Relaxed structures: Pnnm CuSe2(001) on Pmc21 AlGaN2(010) [wurtzite (10-10)]

1 cell of CuSe2(001) on 2 of AlGaN2(010), with [100] along [001]; the film is strained by +1.6% and +1.4% in the plane and −1.6% along its normal. The learned potential PET-MAD placed the film on the substrate, for up to three pairs of terminations. DFT then relaxed up to 6 Å on each side of the interface, with the rest of the substrate held and the rest of the film rigid, and the same atoms of each slab alone.

The interface (16 Al, 7 Cu, 16 Ga, 32 N and 14 Se atoms), relaxed in r2SCAN+rVV10:
85
Lattice="0 5.0877 0 -6.2829 0 0 0 0 46.08" pbc="T T F"
N -3.141 1.965 6.707
N 0 1.965 6.707
Ga -3.142 0.17 6.921
Ga 0 0.17 6.921
Al -4.711 2.531 7.47
Al -1.57 2.531 7.47
N -4.712 4.422 7.576
N -1.57 4.422 7.576
N -4.713 1.895 9.311
N -1.571 1.895 9.311
Al -4.712 0.012 9.395
Al -1.571 0.012 9.395
Ga -3.142 2.53 10.239
Ga -0.001 2.53 10.239
N -3.142 4.499 10.221
N 0 4.499 10.221
Ga -3.142 0.002 12.079
Ga 0 0.002 12.079
N -3.142 1.963 12.108
N 0 1.963 12.108
Al -4.712 2.544 12.98
Al -1.571 2.544 12.98
N -4.712 4.433 13.017
N -1.571 4.433 13.017
N -4.712 1.889 14.745
N -1.571 1.889 14.745
Al -4.712 0 14.782
Al -1.571 0 14.782
Ga -3.142 2.546 15.683
Ga 0 2.546 15.683
N -3.142 4.507 15.654
N 0 4.507 15.654
Ga -3.142 0.002 17.514
Ga 0 0.002 17.514
N -3.142 1.963 17.543
N 0 1.963 17.543
Al -4.712 2.544 18.415
Al -1.571 2.544 18.415
N -4.712 4.433 18.452
N -1.571 4.433 18.452
Al -4.712 0 20.217
Al -1.571 0 20.217
N -4.712 1.889 20.18
N -1.571 1.889 20.18
Ga -3.142 2.546 21.118
Ga 0 2.546 21.118
N -3.142 4.507 21.089
N 0 4.507 21.089
Ga -6.275 5.085 22.948
Ga -3.136 0 22.951
N -3.141 1.959 22.972
N -0.013 1.955 22.964
Al -4.727 2.541 23.817
Al -1.572 2.542 23.847
N -4.7 4.428 23.891
N -1.563 4.431 23.888
N -4.76 1.868 25.554
N -1.587 1.871 25.631
Al -4.749 5.07 25.678
Al -1.502 5.068 25.668
Ga -3.196 2.491 26.468
N -3.107 4.444 26.488
Ga -0.015 2.547 26.617
N -6.264 4.479 26.565
Cu -6.257 0.64 28.257
Se -2.732 4.842 28.387
Se -4.005 1.744 28.65
Se -0.929 2.355 29.881
Se -5.861 4.284 30.184
Cu -3.556 3.49 30.418
Cu -0.262 0.889 31.999
Se -2.642 5.032 32.04
Se -4.152 1.765 32.148
Se -0.95 2.479 33.889
Cu -3.376 3.401 33.891
Se -5.804 4.335 33.891
Cu -0.238 0.866 35.721
Se -4.085 1.789 35.73
Se -2.67 5.019 35.729
Se -1.025 2.531 37.471
Se -5.737 4.282 37.472
Cu -3.381 3.401 37.684
Cu -0.246 0.861 38.925
Se -2.572 0.015 39.401
Se -4.197 1.702 39.401

The strained slab of Pnnm CuSe2(001) alone (7 Cu and 14 Se atoms), relaxed in r2SCAN+rVV10:
21
Lattice="0 5.0877 0 -6.2829 0 0 0 0 25.6" pbc="T T F"
Se -4.174 1.598 7.267
Se -2.553 4.985 7.267
Cu -0.224 0.748 7.724
Cu -3.363 3.291 9.007
Se -0.992 2.414 9.21
Se -5.733 4.17 9.208
Cu -0.218 0.749 10.942
Se -4.065 1.681 10.947
Se -2.652 4.901 10.946
Se -0.931 2.365 12.796
Cu -3.358 3.287 12.798
Se -5.786 4.221 12.798
Cu -0.219 0.753 14.628
Se -4.067 1.676 14.637
Se -2.652 4.906 14.636
Se -1.007 2.418 16.378
Se -5.719 4.168 16.379
Cu -3.363 3.287 16.591
Cu -0.228 0.747 17.832
Se -4.178 1.589 18.308
Se -2.554 4.989 18.308
